Relaxed crystal structures

Ba8Zn7Tc(CO3)8F16 (Pm), relaxed in r2SCAN:
{"group": "Pm", "cell": {"a": 9.75, "b": 9.777, "c": 9.759, "beta": 119.92}, "sites": [["Ba", "2c", 0, 0.2494, 0], ["Ba", "2c", 0.0014, 0.2496, 0.4992], ["Ba", "2c", 0.4977, 0.2496, 0.9964], ["Ba", "2c", 0.4998, 0.2509, 0.4997], ["Zn", "1a", 0.3333, 0, 0.6655], ["Zn", "1a", 0.3336, 0, 0.1662], ["Zn", "1a", 0.8323, 0, 0.1657], ["Zn", "1a", 0.8329, 0, 0.6655], ["Zn", "1b", 0.1658, 0.5, 0.333], ["Zn", "1b", 0.1677, 0.5, 0.8328], ["Zn", "1b", 0.6661, 0.5, 0.8343], ["Tc", "1b", 0.6689, 0.5, 0.3382], ["C", "1a", 0.1665, 0, 0.3328], ["C", "1a", 0.1666, 0, 0.8326], ["C", "1a", 0.6664, 0, 0.8323], ["C", "1a", 0.6666, 0, 0.3328], ["C", "1b", 0.323, 0.5, 0.1648], ["C", "1b", 0.3329, 0.5, 0.6655], ["C", "1b", 0.8336, 0.5, 0.1584], ["C", "1b", 0.8431, 0.5, 0.679], ["O", "1a", 0.0515, 0, 0.1895], ["O", "1a", 0.0518, 0, 0.6893], ["O", "1a", 0.1379, 0, 0.4478], ["O", "1a", 0.1382, 0, 0.9476], ["O", "1a", 0.31, 0, 0.3613], ["O", "1a", 0.3102, 0, 0.8609], ["O", "1a", 0.5521, 0, 0.1892], ["O", "1a", 0.5517, 0, 0.6889], ["O", "1a", 0.6373, 0, 0.947], ["O", "1a", 0.6376, 0, 0.4474], ["O", "1a", 0.8103, 0, 0.3616], ["O", "1a", 0.81, 0, 0.8611], ["O", "1b", 0.1782, 0.5, 0.1315], ["O", "1b", 0.189, 0.5, 0.6357], ["O", "1b", 0.3583, 0.5, 0.054], ["O", "1b", 0.363, 0.5, 0.5517], ["O", "1b", 0.4325, 0.5, 0.3097], ["O", "1b", 0.4465, 0.5, 0.8094], ["O", "1b", 0.688, 0.5, 0.1223], ["O", "1b", 0.6972, 0.5, 0.6432], ["O", "1b", 0.8678, 0.5, 0.0476], ["O", "1b", 0.8801, 0.5, 0.5696], ["O", "1b", 0.9437, 0.5, 0.3042], ["O", "1b", 0.954, 0.5, 0.823], ["F", "2c", 0.1666, 0.2954, 0.3345], ["F", "2c", 0.1672, 0.2953, 0.8314], ["F", "2c", 0.3329, 0.2045, 0.1658], ["F", "2c", 0.3332, 0.2046, 0.6657], ["F", "2c", 0.6647, 0.2954, 0.8323], ["F", "2c", 0.6664, 0.2878, 0.3342], ["F", "2c", 0.8322, 0.2045, 0.1654], ["F", "2c", 0.8333, 0.2048, 0.666]]}

Ba8Zn7Pd(CO3)8F16 (P-6), relaxed in r2SCAN:
{"group": "P-6", "cell": {"a": 9.775, "c": 9.727}, "sites": [["Ba", "2g", 0, 0, 0.2492], ["Ba", "6l", 0.0032, 0.501, 0.252], ["Zn", "1c", "1/3", "2/3", 0], ["Zn", "3j", 0.3346, 0.1675, 0], ["Zn", "3k", 0.1644, 0.8324, 0.5], ["Pd", "1f", "2/3", "1/3", 0.5], ["C", "1d", "1/3", "2/3", 0.5], ["C", "1e", "2/3", "1/3", 0], ["C", "3j", 0.1664, 0.3335, 0], ["C", "3k", 0.3223, 0.1635, 0.5], ["O", "3j", 0.0512, 0.1905, 0], ["O", "3j", 0.0521, 0.6905, 0], ["O", "3j", 0.1384, 0.4487, 0], ["O", "3j", 0.553, 0.1895, 0], ["O", "3k", 0.1774, 0.1299, 0.5], ["O", "3k", 0.1901, 0.6379, 0.5], ["O", "3k", 0.3562, 0.0524, 0.5], ["O", "3k", 0.4297, 0.3092, 0.5], ["F", "2h", "1/3", "2/3", 0.2058], ["F", "2i", "2/3", "1/3", 0.2984], ["F", "6l", 0.1664, 0.8317, 0.2941], ["F", "6l", 0.3363, 0.1681, 0.2051]]}

Ba7Zn8W(CO3)8F16 (P1), relaxed in r2SCAN:
{"group": "P1", "cell": {"a": 9.829, "b": 9.643, "c": 9.926, "alpha": 89.23, "beta": 89.86, "gamma": 59.2}, "sites": [["W", "1a", 0.0793, 1.0027, 0.0026], ["Ba", "1a", -0.005, -0.0006, 0.5003], ["Ba", "1a", -0.0065, 0.5055, -0.0015], ["Ba", "1a", -0.0028, 0.5034, 0.5007], ["Ba", "1a", 0.5083, -0.0002, -0.0008], ["Ba", "1a", 0.5035, 0.0002, 0.5011], ["Ba", "1a", 0.5028, 0.4916, 0.0015], ["Ba", "1a", 0.5009, 0.4963, 0.4984], ["Zn", "1a", 0.1669, 0.1657, 0.2605], ["Zn", "1a", 0.3333, 0.8288, 0.745], ["Zn", "1a", 0.1527, 0.6883, 0.2473], ["Zn", "1a", 0.3308, 0.3371, 0.7538], ["Zn", "1a", 0.6685, 0.1666, 0.2478], ["Zn", "1a", 0.8344, 0.8347, 0.7502], ["Zn", "1a", 0.6677, 0.6659, 0.2466], ["Zn", "1a", 0.8455, 0.3119, 0.7513], ["C", "1a", 0.3394, 0.8333, 0.2599], ["C", "1a", 0.1692, 0.1667, 0.7456], ["C", "1a", 0.325, 0.3412, 0.2434], ["C", "1a", 0.1611, 0.6713, 0.7493], ["C", "1a", 0.8335, 0.8332, 0.2453], ["C", "1a", 0.6606, 0.1667, 0.7462], ["C", "1a", 0.8381, 0.3313, 0.2545], ["C", "1a", 0.671, 0.6554, 0.7578], ["O", "1a", 0.1976, 0.864, 0.2736], ["O", "1a", 0.3107, 0.1401, 0.7536], ["O", "1a", 0.1453, 0.049, 0.7311], ["O", "1a", 0.3662, 0.9509, 0.252], ["O", "1a", 0.4544, 0.6873, 0.2512], ["O", "1a", 0.0494, 0.3108, 0.7549], ["O", "1a", 0.1851, 0.3615, 0.2403], ["O", "1a", 0.3057, 0.6395, 0.7572], ["O", "1a", 0.1335, 0.5545, 0.7522], ["O", "1a", 0.3423, 0.465, 0.2306], ["O", "1a", 0.4454, 0.1999, 0.2593], ["O", "1a", 0.0468, 0.816, 0.739], ["O", "1a", 0.6908, 0.861, 0.2393], ["O", "1a", 0.8023, 0.1356, 0.733], ["O", "1a", 0.6316, 0.0509, 0.7484], ["O", "1a", 0.8599, 0.9482, 0.2599], ["O", "1a", 0.9511, 0.6871, 0.2383], ["O", "1a", 0.5453, 0.3133, 0.7567], ["O", "1a", 0.6952, 0.36, 0.2478], ["O", "1a", 0.8092, 0.6348, 0.745], ["O", "1a", 0.6532, 0.5321, 0.771], ["O", "1a", 0.8644, 0.4489, 0.2488], ["O", "1a", 0.9548, 0.1871, 0.2663], ["O", "1a", 0.5484, 0.7987, 0.7575], ["F", "1a", 0.1605, 0.1668, 0.0377], ["F", "1a", 0.3273, 0.8391, 0.9663], ["F", "1a", 0.3451, 0.8195, 0.5441], ["F", "1a", 0.1745, 0.17, 0.4608], ["F", "1a", 0.1201, 0.7664, 0.0388], ["F", "1a", 0.3154, 0.3503, 0.958], ["F", "1a", 0.3352, 0.3362, 0.5511], ["F", "1a", 0.1605, 0.664, 0.4509], ["F", "1a", 0.6322, 0.1805, 0.0509], ["F", "1a", 0.8157, 0.8167, 0.9473], ["F", "1a", 0.8295, 0.8336, 0.5456], ["F", "1a", 0.6631, 0.1723, 0.453], ["F", "1a", 0.6682, 0.6468, 0.0426], ["F", "1a", 0.8825, 0.2391, 0.9645], ["F", "1a", 0.8348, 0.3364, 0.548], ["F", "1a", 0.6685, 0.6688, 0.4495]]}

Ba8Zn7Mo(CO3)8F16 (Pm), relaxed in r2SCAN:
{"group": "Pm", "cell": {"a": 9.666, "b": 9.825, "c": 9.723, "beta": 119.14}, "sites": [["Ba", "2c", 0, 0.2463, 0], ["Ba", "2c", 0.0021, 0.2467, 0.5032], ["Ba", "2c", 0.503, 0.2496, 0.4993], ["Ba", "2c", 0.5044, 0.2541, 0.9999], ["Zn", "1a", 0.1702, 0, 0.3352], ["Zn", "1a", 0.1726, 0, 0.8359], ["Zn", "1a", 0.6656, 0, 0.8335], ["Zn", "1a", 0.6669, 0, 0.3303], ["Zn", "1b", 0.3237, 0.5, 0.6615], ["Zn", "1b", 0.3314, 0.5, 0.1704], ["Zn", "1b", 0.8368, 0.5, 0.6669], ["Mo", "1b", 0.8678, 0.5, 0.1687], ["C", "1a", 0.3366, 0, 0.1659], ["C", "1a", 0.3376, 0, 0.6666], ["C", "1a", 0.8369, 0, 0.6671], ["C", "1a", 0.8383, 0, 0.168], ["C", "1b", 0.1662, 0.5, 0.8415], ["C", "1b", 0.1778, 0.5, 0.3494], ["C", "1b", 0.6543, 0.5, 0.8164], ["C", "1b", 0.6731, 0.5, 0.3296], ["O", "1a", 0.193, 0, 0.0532], ["O", "1a", 0.1937, 0, 0.5547], ["O", "1a", 0.3662, 0, 0.3096], ["O", "1a", 0.3682, 0, 0.8108], ["O", "1a", 0.4514, 0, 0.1349], ["O", "1a", 0.4521, 0, 0.6352], ["O", "1a", 0.6952, 0, 0.0543], ["O", "1a", 0.695, 0, 0.5513], ["O", "1a", 0.8615, 0, 0.8094], ["O", "1a", 0.8654, 0, 0.3113], ["O", "1a", 0.9545, 0, 0.1395], ["O", "1a", 0.9552, 0, 0.6414], ["O", "1b", 0.0514, 0.5, 0.8726], ["O", "1b", 0.0784, 0.5, 0.4021], ["O", "1b", 0.1212, 0.5, 0.1987], ["O", "1b", 0.1353, 0.5, 0.6977], ["O", "1b", 0.3105, 0.5, 0.9533], ["O", "1b", 0.3251, 0.5, 0.444], ["O", "1b", 0.5392, 0.5, 0.8473], ["O", "1b", 0.5534, 0.5, 0.353], ["O", "1b", 0.6301, 0.5, 0.6741], ["O", "1b", 0.6539, 0.5, 0.189], ["O", "1b", 0.7964, 0.5, 0.9299], ["O", "1b", 0.8144, 0.5, 0.4477], ["F", "2c", 0.1721, 0.2033, 0.338], ["F", "2c", 0.1729, 0.2038, 0.8372], ["F", "2c", 0.327, 0.2996, 0.1688], ["F", "2c", 0.3281, 0.2969, 0.6594], ["F", "2c", 0.6633, 0.2044, 0.8325], ["F", "2c", 0.6649, 0.2044, 0.33], ["F", "2c", 0.8382, 0.2959, 0.6681], ["F", "2c", 0.8486, 0.2816, 0.1685]]}

Ba8Zn7Rh(CO3)8F16 (Pm), relaxed in r2SCAN:
{"group": "Pm", "cell": {"a": 9.692, "b": 9.77, "c": 9.741, "beta": 119.2}, "sites": [["Ba", "2c", 0, 0.247, 0], ["Ba", "2c", 0.0023, 0.25, 0.4959], ["Ba", "2c", 0.5004, 0.2551, 0.9978], ["Ba", "2c", 0.5026, 0.2494, 0.4988], ["Zn", "1a", 0.3353, 0, 0.6672], ["Zn", "1a", 0.3374, 0, 0.1647], ["Zn", "1a", 0.8322, 0, 0.1645], ["Zn", "1a", 0.8338, 0, 0.6629], ["Zn", "1b", 0.1716, 0.5, 0.3317], ["Zn", "1b", 0.6697, 0.5, 0.8271], ["Zn", "1b", 0.6809, 0.5, 0.3354], ["Rh", "1b", 0.1415, 0.5, 0.8333], ["C", "1a", 0.1649, 0, 0.8307], ["C", "1a", 0.1673, 0, 0.3319], ["C", "1a", 0.6665, 0, 0.3313], ["C", "1a", 0.6665, 0, 0.8324], ["C", "1b", 0.337, 0.5, 0.6659], ["C", "1b", 0.3521, 0.5, 0.1798], ["C", "1b", 0.8268, 0.5, 0.65], ["C", "1b", 0.8405, 0.5, 0.1593], ["O", "1a", 0.0494, 0, 0.8598], ["O", "1a", 0.0499, 0, 0.3583], ["O", "1a", 0.1369, 0, 0.6874], ["O", "1a", 0.1419, 0, 0.1895], ["O", "1a", 0.308, 0, 0.9437], ["O", "1a", 0.3092, 0, 0.4471], ["O", "1a", 0.5512, 0, 0.8619], ["O", "1a", 0.5518, 0, 0.3621], ["O", "1a", 0.6363, 0, 0.1874], ["O", "1a", 0.6384, 0, 0.6893], ["O", "1a", 0.8098, 0, 0.4434], ["O", "1a", 0.8096, 0, 0.946], ["O", "1b", 0.195, 0.5, 0.5498], ["O", "1b", 0.2095, 0.5, 0.0683], ["O", "1b", 0.3642, 0.5, 0.8081], ["O", "1b", 0.3766, 0.5, 0.3216], ["O", "1b", 0.4536, 0.5, 0.6371], ["O", "1b", 0.4659, 0.5, 0.1486], ["O", "1b", 0.6816, 0.5, 0.5454], ["O", "1b", 0.6972, 0.5, 0.0471], ["O", "1b", 0.8674, 0.5, 0.7969], ["O", "1b", 0.8705, 0.5, 0.3028], ["O", "1b", 0.9327, 0.5, 0.6061], ["O", "1b", 0.9557, 0.5, 0.1292], ["F", "2c", 0.151, 0.2926, 0.8316], ["F", "2c", 0.1679, 0.2951, 0.3298], ["F", "2c", 0.3349, 0.205, 0.668], ["F", "2c", 0.3387, 0.2049, 0.1638], ["F", "2c", 0.6717, 0.2959, 0.8314], ["F", "2c", 0.6754, 0.2947, 0.335], ["F", "2c", 0.8319, 0.2039, 0.661], ["F", "2c", 0.8338, 0.2048, 0.163]]}

Ba8AgZn7(CO3)8F16 (P-6), relaxed in r2SCAN:
{"group": "P-6", "cell": {"a": 9.763, "c": 9.773}, "sites": [["Ag", "1a", 0, 0, 0], ["Ba", "2h", "1/3", "2/3", 0.2507], ["Ba", "6l", 0.3359, 0.1683, 0.2498], ["Zn", "1f", "2/3", "1/3", 0.5], ["Zn", "3j", 0.0001, 0.5001, 0], ["Zn", "3k", 0.1661, 0.3326, 0.5], ["C", "1b", 0, 0, 0.5], ["C", "1e", "2/3", "1/3", 0], ["C", "3j", 0.1679, 0.3442, 0], ["C", "3k", 0.4999, 0.4997, 0.5], ["O", "3j", 0.0215, 0.2375, 0], ["O", "3j", 0.0303, 0.7225, 0], ["O", "3j", 0.203, 0.4894, 0], ["O", "3j", 0.5231, 0.2193, 0], ["O", "3k", 0.1431, 0.615, 0.5], ["O", "3k", 0.1436, 0.1145, 0.5], ["O", "3k", 0.3855, 0.0289, 0.5], ["O", "3k", 0.4715, 0.3562, 0.5], ["F", "2g", 0, 0, 0.2133], ["F", "2i", "2/3", "1/3", 0.2953], ["F", "6l", 0.1662, 0.3332, 0.2955], ["F", "6l", 0.5007, 0.4987, 0.2047]]}

Ba7Zn8Hf(CO3)8F16 (P1), relaxed in r2SCAN:
{"group": "P1", "cell": {"a": 9.688, "b": 9.712, "c": 10.17, "alpha": 88.74, "beta": 90.21, "gamma": 60.61}, "sites": [["Hf", "1a", 0.0853, 0.851, -0.0094], ["Ba", "1a", -0.0127, 0.0109, 0.5039], ["Ba", "1a", -0.0043, 0.4931, 0.0041], ["Ba", "1a", 0.0041, 0.4999, 0.4882], ["Ba", "1a", 0.5142, 0, -0.0002], ["Ba", "1a", 0.5053, 0.0094, 0.5], ["Ba", "1a", 0.5222, 0.4828, 0.0055], ["Ba", "1a", 0.4954, 0.507, 0.4854], ["Zn", "1a", 0.1618, 0.1595, 0.2698], ["Zn", "1a", 0.3417, 0.8268, 0.73], ["Zn", "1a", 0.1462, 0.7109, 0.2351], ["Zn", "1a", 0.3308, 0.3246, 0.7475], ["Zn", "1a", 0.664, 0.1679, 0.2561], ["Zn", "1a", 0.8371, 0.8318, 0.7434], ["Zn", "1a", 0.6674, 0.6751, 0.246], ["Zn", "1a", 0.8387, 0.33, 0.7514], ["C", "1a", 0.3346, 0.8575, 0.2607], ["C", "1a", 0.1743, 0.1522, 0.7389], ["C", "1a", 0.3253, 0.3362, 0.2433], ["C", "1a", 0.1721, 0.6566, 0.7289], ["C", "1a", 0.8189, 0.8423, 0.2613], ["C", "1a", 0.6691, 0.1621, 0.7628], ["C", "1a", 0.8279, 0.3399, 0.2543], ["C", "1a", 0.6683, 0.6663, 0.761], ["O", "1a", 0.2053, 0.8944, 0.3153], ["O", "1a", 0.3183, 0.1246, 0.736], ["O", "1a", 0.1465, 0.0362, 0.7316], ["O", "1a", 0.3541, 0.9712, 0.2102], ["O", "1a", 0.4453, 0.7125, 0.252], ["O", "1a", 0.0608, 0.2943, 0.7503], ["O", "1a", 0.1842, 0.3508, 0.2316], ["O", "1a", 0.3111, 0.6368, 0.7156], ["O", "1a", 0.1421, 0.5434, 0.7229], ["O", "1a", 0.3442, 0.4562, 0.2324], ["O", "1a", 0.4434, 0.1972, 0.266], ["O", "1a", 0.0568, 0.7988, 0.7539], ["O", "1a", 0.6713, 0.8797, 0.2483], ["O", "1a", 0.8091, 0.141, 0.7535], ["O", "1a", 0.6475, 0.0403, 0.7611], ["O", "1a", 0.8531, 0.9534, 0.2731], ["O", "1a", 0.9258, 0.6975, 0.2597], ["O", "1a", 0.5487, 0.3005, 0.7733], ["O", "1a", 0.6843, 0.3648, 0.2495], ["O", "1a", 0.8115, 0.644, 0.7689], ["O", "1a", 0.6438, 0.5506, 0.7432], ["O", "1a", 0.854, 0.4563, 0.2386], ["O", "1a", 0.9427, 0.2006, 0.275], ["O", "1a", 0.5512, 0.8071, 0.7711], ["F", "1a", 0.0515, 0.056, 0.0369], ["F", "1a", 0.3074, 0.808, 0.9409], ["F", "1a", 0.376, 0.8232, 0.542], ["F", "1a", 0.1801, 0.1692, 0.4611], ["F", "1a", 0.201, 0.6106, -0.0372], ["F", "1a", 0.3011, 0.299, 0.9446], ["F", "1a", 0.3497, 0.3283, 0.5496], ["F", "1a", 0.1654, 0.6616, 0.4338], ["F", "1a", 0.6371, 0.1779, 0.0586], ["F", "1a", 0.8801, 0.844, 0.9691], ["F", "1a", 0.8335, 0.834, 0.5505], ["F", "1a", 0.6688, 0.1732, 0.4587], ["F", "1a", 0.665, 0.6829, 0.0441], ["F", "1a", 0.8225, 0.3666, 0.9461], ["F", "1a", 0.8387, 0.3336, 0.5519], ["F", "1a", 0.6852, 0.6574, 0.4435]]}

Ba8Zn7Pt(CO3)8F16 (Pm), relaxed in r2SCAN:
{"group": "Pm", "cell": {"a": 9.775, "b": 9.719, "c": 9.78, "beta": 119.14}, "sites": [["Ba", "2c", 0, 0.2492, 0], ["Ba", "2c", 0.0004, 0.2509, 0.4997], ["Ba", "2c", 0.5013, 0.2536, 0.9971], ["Ba", "2c", 0.5031, 0.2487, 0.4875], ["Zn", "1a", 0.1663, 0, 0.3286], ["Zn", "1a", 0.1699, 0, 0.8284], ["Zn", "1a", 0.6679, 0, 0.8308], ["Zn", "1a", 0.6707, 0, 0.3297], ["Zn", "1b", 0.3309, 0.5, 0.1467], ["Zn", "1b", 0.8308, 0.5, 0.1802], ["Zn", "1b", 0.8442, 0.5, 0.6776], ["Pt", "1b", 0.3428, 0.5, 0.6265], ["C", "1a", 0.334, 0, 0.6577], ["C", "1a", 0.3352, 0, 0.16], ["C", "1a", 0.8336, 0, 0.1621], ["C", "1a", 0.8361, 0, 0.6632], ["C", "1b", 0.1518, 0.5, 0.3119], ["C", "1b", 0.167, 0.5, 0.8453], ["C", "1b", 0.6713, 0.5, 0.3467], ["C", "1b", 0.6828, 0.5, 0.8546], ["O", "1a", 0.1912, 0, 0.63], ["O", "1a", 0.1934, 0, 0.1345], ["O", "1a", 0.3628, 0, 0.0445], ["O", "1a", 0.3631, 0, 0.543], ["O", "1a", 0.4464, 0, 0.7997], ["O", "1a", 0.4497, 0, 0.3014], ["O", "1a", 0.6906, 0, 0.134], ["O", "1a", 0.6937, 0, 0.6369], ["O", "1a", 0.8628, 0, 0.0474], ["O", "1a", 0.8635, 0, 0.5474], ["O", "1a", 0.9462, 0, 0.3037], ["O", "1a", 0.9502, 0, 0.8042], ["O", "1b", 0.0324, 0.5, 0.1766], ["O", "1b", 0.0649, 0.5, 0.6988], ["O", "1b", 0.117, 0.5, 0.9464], ["O", "1b", 0.1253, 0.5, 0.4317], ["O", "1b", 0.2894, 0.5, 0.3297], ["O", "1b", 0.3143, 0.5, 0.8985], ["O", "1b", 0.562, 0.5, 0.2042], ["O", "1b", 0.5737, 0.5, 0.7118], ["O", "1b", 0.6407, 0.5, 0.4602], ["O", "1b", 0.6488, 0.5, 0.9651], ["O", "1b", 0.8153, 0.5, 0.3773], ["O", "1b", 0.8226, 0.5, 0.8776], ["F", "2c", 0.1643, 0.2047, 0.3254], ["F", "2c", 0.1724, 0.2045, 0.8254], ["F", "2c", 0.3375, 0.2928, 0.1583], ["F", "2c", 0.339, 0.2946, 0.6385], ["F", "2c", 0.6679, 0.2052, 0.8346], ["F", "2c", 0.6705, 0.2052, 0.3351], ["F", "2c", 0.8323, 0.2927, 0.1728], ["F", "2c", 0.8378, 0.296, 0.6683]]}

Ba8Zn7Pd(CO3)8F16 (P-6), no spin, relaxed in r2SCAN:
{"group": "P-6", "cell": {"a": 9.775, "c": 9.727}, "sites": [["Ba", "2g", 0, 0, 0.2492], ["Ba", "6l", 0.0032, 0.501, 0.252], ["Zn", "1c", "1/3", "2/3", 0], ["Zn", "3j", 0.3346, 0.1675, 0], ["Zn", "3k", 0.1644, 0.8323, 0.5], ["Pd", "1f", "2/3", "1/3", 0.5], ["C", "1d", "1/3", "2/3", 0.5], ["C", "1e", "2/3", "1/3", 0], ["C", "3j", 0.1664, 0.3335, 0], ["C", "3k", 0.3223, 0.1635, 0.5], ["O", "3j", 0.0512, 0.1905, 0], ["O", "3j", 0.0521, 0.6905, 0], ["O", "3j", 0.1384, 0.4487, 0], ["O", "3j", 0.553, 0.1895, 0], ["O", "3k", 0.1774, 0.1299, 0.5], ["O", "3k", 0.1901, 0.6378, 0.5], ["O", "3k", 0.3562, 0.0524, 0.5], ["O", "3k", 0.4297, 0.3092, 0.5], ["F", "2h", "1/3", "2/3", 0.2058], ["F", "2i", "2/3", "1/3", 0.2984], ["F", "6l", 0.1664, 0.8317, 0.2941], ["F", "6l", 0.3363, 0.1681, 0.2051]]}

Ba8Zn7Pt(CO3)8F16 (P-6), no spin, relaxed in r2SCAN:
{"group": "P-6", "cell": {"a": 9.791, "c": 9.714}, "sites": [["Ba", "2g", 0, 0, 0.2488], ["Ba", "6l", 0.0031, 0.5004, 0.2521], ["Zn", "1c", "1/3", "2/3", 0], ["Zn", "3j", 0.3345, 0.1674, 0], ["Zn", "3k", 0.1629, 0.83, 0.5], ["Pt", "1f", "2/3", "1/3", 0.5], ["C", "1d", "1/3", "2/3", 0.5], ["C", "1e", "2/3", "1/3", 0], ["C", "3j", 0.1666, 0.3335, 0], ["C", "3k", 0.3198, 0.161, 0.5], ["O", "3j", 0.0514, 0.1908, 0], ["O", "3j", 0.0519, 0.6906, 0], ["O", "3j", 0.1389, 0.4487, 0], ["O", "3j", 0.5529, 0.1899, 0], ["O", "3k", 0.1759, 0.1295, 0.5], ["O", "3k", 0.1899, 0.6366, 0.5], ["O", "3k", 0.3525, 0.0497, 0.5], ["O", "3k", 0.4278, 0.3068, 0.5], ["F", "2h", "1/3", "2/3", 0.2058], ["F", "2i", "2/3", "1/3", 0.2951], ["F", "6l", 0.1656, 0.83, 0.2938], ["F", "6l", 0.3358, 0.1674, 0.2052]]}

Ba8Zn7Tc(CO3)8F16 (P-6), relaxed in r2SCAN:
{"group": "P-6", "cell": {"a": 9.758, "c": 9.838}, "sites": [["Ba", "2g", 0, 0, 0.2495], ["Ba", "6l", 0.002, 0.5007, 0.2476], ["Zn", "1c", "1/3", "2/3", 0], ["Zn", "3j", 0.3338, 0.1671, 0], ["Zn", "3k", 0.1663, 0.3352, 0.5], ["Tc", "1f", "2/3", "1/3", 0.5], ["C", "1d", "1/3", "2/3", 0.5], ["C", "1e", "2/3", "1/3", 0], ["C", "3j", 0.1667, 0.3335, 0], ["C", "3k", 0.3214, 0.1669, 0.5], ["O", "3j", 0.052, 0.1902, 0], ["O", "3j", 0.0522, 0.6896, 0], ["O", "3j", 0.138, 0.4485, 0], ["O", "3j", 0.5513, 0.1899, 0], ["O", "3k", 0.1764, 0.1311, 0.5], ["O", "3k", 0.1892, 0.6357, 0.5], ["O", "3k", 0.36, 0.0586, 0.5], ["O", "3k", 0.4288, 0.3136, 0.5], ["F", "2h", "1/3", "2/3", 0.2031], ["F", "2i", "2/3", "1/3", 0.2735], ["F", "6l", 0.1668, 0.3364, 0.2967], ["F", "6l", 0.3304, 0.1663, 0.2037]]}
